Relaxed structures: P4/nmm PrSF(001) on P63/mmc WS2(0001)

5 cells of PrSF(001) on 9 of WS2(0001), with [110] along [1-100]; the film is strained by +1.5% and −2.3% in the plane and +0.6% along its normal. The learned potential PET-MAD placed the film on the substrate, for up to three pairs of terminations. DFT then relaxed up to 6 Å on each side of the interface, with the rest of the substrate held and the rest of the film rigid, and the same atoms of each slab alone.

The interface (30 F, 30 Pr, 102 S and 36 W atoms), relaxed in r2SCAN+rVV10:
198
Lattice="0 5.4861 0 -14.2533 -2.7431 0 0 0 57.6" pbc="T T F"
S -12.668 -1.83 6.87
S -11.085 0.913 6.87
S -7.917 0.913 6.87
S -4.75 0.913 6.87
S -1.583 0.913 6.87
S -9.501 3.656 6.87
S -6.334 3.656 6.87
S -3.166 3.656 6.87
S 0.001 3.656 6.87
W -11.086 -0.916 8.432
W -7.919 -0.916 8.432
W -12.67 1.827 8.432
W -9.503 1.827 8.432
W -6.335 1.827 8.432
W -3.168 1.827 8.432
W -0.001 1.827 8.432
W -4.752 4.57 8.432
W -1.584 4.57 8.432
S -12.669 -1.829 9.994
S -9.502 -1.829 9.994
S -11.086 0.914 9.994
S -7.918 0.914 9.994
S -4.751 0.914 9.994
S -1.584 0.914 9.994
S -6.335 3.657 9.994
S -3.167 3.657 9.994
S 0 3.657 9.994
S -11.086 -0.914 13.047
S -7.919 -0.914 13.047
S -4.751 -0.914 13.047
S -12.67 1.829 13.047
S -9.502 1.829 13.047
S -6.335 1.829 13.047
S -3.167 1.829 13.047
S 0 1.829 13.047
S -1.584 4.572 13.047
W -12.67 -1.829 14.609
W -9.502 -1.829 14.609
W -11.086 0.914 14.609
W -7.919 0.914 14.609
W -4.751 0.914 14.609
W -1.584 0.914 14.609
W -6.335 3.657 14.609
W -3.167 3.657 14.609
W 0 3.657 14.609
S -11.086 -0.914 16.171
S -7.919 -0.914 16.171
S -4.751 -0.914 16.171
S -12.67 1.829 16.171
S -9.502 1.829 16.171
S -6.335 1.829 16.171
S -3.167 1.829 16.171
S 0 1.829 16.171
S -1.584 4.572 16.171
S -12.67 -1.829 19.257
S -9.502 -1.829 19.257
S -11.086 0.914 19.257
S -7.919 0.914 19.257
S -4.751 0.914 19.257
S -1.584 0.914 19.257
S -6.335 3.657 19.257
S -3.167 3.657 19.257
S 0 3.657 19.257
W -11.086 -0.914 20.818
W -7.919 -0.914 20.818
W -4.751 -0.914 20.818
W -12.67 1.829 20.818
W -9.502 1.829 20.818
W -6.335 1.829 20.818
W -3.167 1.829 20.818
W 0 1.829 20.818
W -1.584 4.572 20.818
S -12.67 -1.829 22.38
S -9.502 -1.829 22.38
S -11.086 0.914 22.38
S -7.919 0.914 22.38
S -4.751 0.914 22.38
S -1.584 0.914 22.38
S -6.335 3.657 22.38
S -3.167 3.657 22.38
S 0 3.657 22.38
S -11.084 -0.926 25.423
S -7.921 -0.928 25.422
S -12.67 1.818 25.423
S -9.502 1.811 25.424
S -6.336 1.818 25.423
S -3.165 1.813 25.423
S -0.002 1.818 25.423
S -4.75 4.561 25.422
S -1.586 4.555 25.423
W -12.67 -1.836 26.983
W -11.087 0.901 26.986
W -7.917 0.899 26.986
W -4.751 0.904 26.984
W -1.583 0.897 26.986
W -9.503 3.64 26.986
W -6.336 3.649 26.983
W -3.17 3.64 26.986
W -0.001 3.645 26.985
S -11.083 -0.929 28.549
S -7.923 -0.933 28.549
S -12.671 1.828 28.545
S -9.501 1.804 28.547
S -6.334 1.826 28.546
S -3.163 1.807 28.548
S -0.001 1.818 28.548
S -1.588 4.548 28.548
S -4.752 4.566 28.546
S -12.494 0.362 31.722
S -6.791 0.367 31.724
S -1.089 0.384 31.729
S -9.643 3.132 31.731
S -3.943 3.119 31.727
Pr -12.494 -2.37 32.654
Pr -9.643 0.375 32.653
Pr -3.941 0.374 32.654
Pr -6.793 3.116 32.656
Pr -1.091 3.118 32.655
F -13.918 -0.998 34.241
F -11.069 -0.997 34.241
F -8.217 -0.998 34.241
F -5.367 -0.998 34.24
F -13.918 1.744 34.236
F -11.069 1.744 34.235
F -8.218 1.745 34.236
F -5.367 1.744 34.237
F -2.517 1.746 34.239
F -2.516 4.488 34.238
Pr -12.493 0.373 35.825
Pr -6.792 0.373 35.825
Pr -1.091 0.373 35.824
Pr -9.643 3.116 35.824
Pr -3.942 3.116 35.825
S -12.494 -2.37 36.684
S -9.643 0.373 36.684
S -3.942 0.373 36.684
S -6.792 3.116 36.684
S -1.091 3.116 36.684
S -12.493 0.372 38.754
S -6.791 0.372 38.754
S -1.09 0.372 38.754
S -9.642 3.116 38.754
S -3.941 3.116 38.754
Pr -12.494 -2.372 39.615
Pr -9.644 0.371 39.615
Pr -3.942 0.371 39.615
Pr -6.793 3.114 39.615
Pr -1.091 3.114 39.615
F -13.919 -0.999 41.205
F -11.069 -1 41.203
F -8.218 -0.999 41.205
F -5.367 -1 41.203
F -13.919 1.743 41.203
F -11.069 1.744 41.205
F -8.218 1.743 41.203
F -5.367 1.744 41.205
F -2.517 1.743 41.203
F -2.517 4.487 41.205
Pr -12.494 0.373 42.793
Pr -6.792 0.373 42.793
Pr -1.091 0.373 42.793
Pr -9.643 3.116 42.793
Pr -3.942 3.116 42.793
S -12.494 -2.37 43.654
S -9.643 0.373 43.654
S -3.942 0.373 43.654
S -6.792 3.116 43.654
S -1.091 3.116 43.654
S -12.493 0.372 45.725
S -6.791 0.372 45.725
S -1.09 0.372 45.725
S -9.642 3.116 45.725
S -3.941 3.116 45.725
Pr -12.497 -2.373 46.607
Pr -9.646 0.37 46.607
Pr -3.945 0.37 46.607
Pr -6.796 3.113 46.607
Pr -1.094 3.113 46.607
F -13.916 -1.005 48.241
F -11.069 -1 48.24
F -8.215 -1.005 48.241
F -5.367 -1 48.24
F -13.919 1.743 48.24
F -11.066 1.738 48.241
F -8.218 1.743 48.24
F -5.364 1.738 48.241
F -2.517 1.743 48.24
F -2.514 4.482 48.241
Pr -12.495 0.367 49.888
Pr -6.794 0.367 49.888
Pr -1.093 0.367 49.888
Pr -9.645 3.11 49.888
Pr -3.943 3.11 49.888
S -12.495 -2.372 50.832
S -9.644 0.371 50.832
S -3.943 0.371 50.832
S -6.793 3.115 50.832
S -1.092 3.115 50.832

The strained slab of P4/nmm PrSF(001) alone (30 F, 30 Pr and 30 S atoms), relaxed in r2SCAN+rVV10:
90
Lattice="0 5.4861 0 -14.2533 -2.7431 0 0 0 33.6" pbc="T T F"
S -12.489 0.358 7.291
S -6.787 0.358 7.291
S -1.086 0.358 7.291
S -9.638 3.101 7.291
S -3.937 3.101 7.291
Pr -12.489 -2.385 8.236
Pr -9.639 0.358 8.236
Pr -3.937 0.358 8.236
Pr -6.788 3.101 8.236
Pr -1.087 3.101 8.236
F -13.916 -1.016 9.83
F -11.065 -1.012 9.83
F -8.214 -1.016 9.83
F -5.364 -1.012 9.83
F -13.916 1.731 9.83
F -11.065 1.727 9.83
F -8.215 1.731 9.83
F -5.364 1.727 9.83
F -2.513 1.731 9.83
F -2.513 4.471 9.83
Pr -12.492 0.358 11.415
Pr -6.791 0.358 11.415
Pr -1.089 0.358 11.415
Pr -9.641 3.101 11.415
Pr -3.94 3.101 11.415
S -12.493 -2.385 12.279
S -9.642 0.358 12.279
S -3.941 0.358 12.279
S -6.792 3.101 12.279
S -1.09 3.101 12.279
S -12.492 0.357 14.35
S -6.791 0.357 14.35
S -1.089 0.357 14.35
S -9.641 3.1 14.35
S -3.94 3.1 14.35
Pr -12.494 -2.387 15.211
Pr -9.643 0.356 15.211
Pr -3.942 0.356 15.211
Pr -6.792 3.099 15.211
Pr -1.091 3.099 15.211
F -13.919 -1.014 16.801
F -11.068 -1.015 16.799
F -8.218 -1.014 16.801
F -5.367 -1.015 16.799
F -13.919 1.728 16.799
F -11.068 1.729 16.801
F -8.217 1.728 16.799
F -5.367 1.729 16.801
F -2.516 1.728 16.799
F -2.516 4.472 16.801
Pr -12.493 0.358 18.389
Pr -6.792 0.358 18.389
Pr -1.09 0.358 18.389
Pr -9.642 3.101 18.389
Pr -3.941 3.101 18.389
S -12.493 -2.385 19.25
S -9.642 0.358 19.25
S -3.941 0.358 19.25
S -6.792 3.101 19.25
S -1.09 3.101 19.25
S -12.492 0.357 21.32
S -6.791 0.357 21.32
S -1.089 0.357 21.32
S -9.641 3.1 21.32
S -3.94 3.1 21.32
Pr -12.496 -2.388 22.203
Pr -9.646 0.355 22.203
Pr -3.944 0.355 22.203
Pr -6.795 3.098 22.203
Pr -1.094 3.098 22.203
F -13.916 -1.02 23.836
F -11.068 -1.015 23.836
F -8.214 -1.02 23.836
F -5.367 -1.015 23.836
F -13.919 1.728 23.836
F -11.065 1.723 23.836
F -8.217 1.728 23.836
F -5.364 1.723 23.836
F -2.516 1.728 23.836
F -2.513 4.466 23.836
Pr -12.495 0.352 25.484
Pr -6.793 0.352 25.484
Pr -1.092 0.352 25.484
Pr -9.644 3.095 25.484
Pr -3.943 3.095 25.484
S -12.494 -2.387 26.427
S -9.643 0.356 26.427
S -3.942 0.356 26.427
S -6.793 3.099 26.427
S -1.091 3.099 26.427
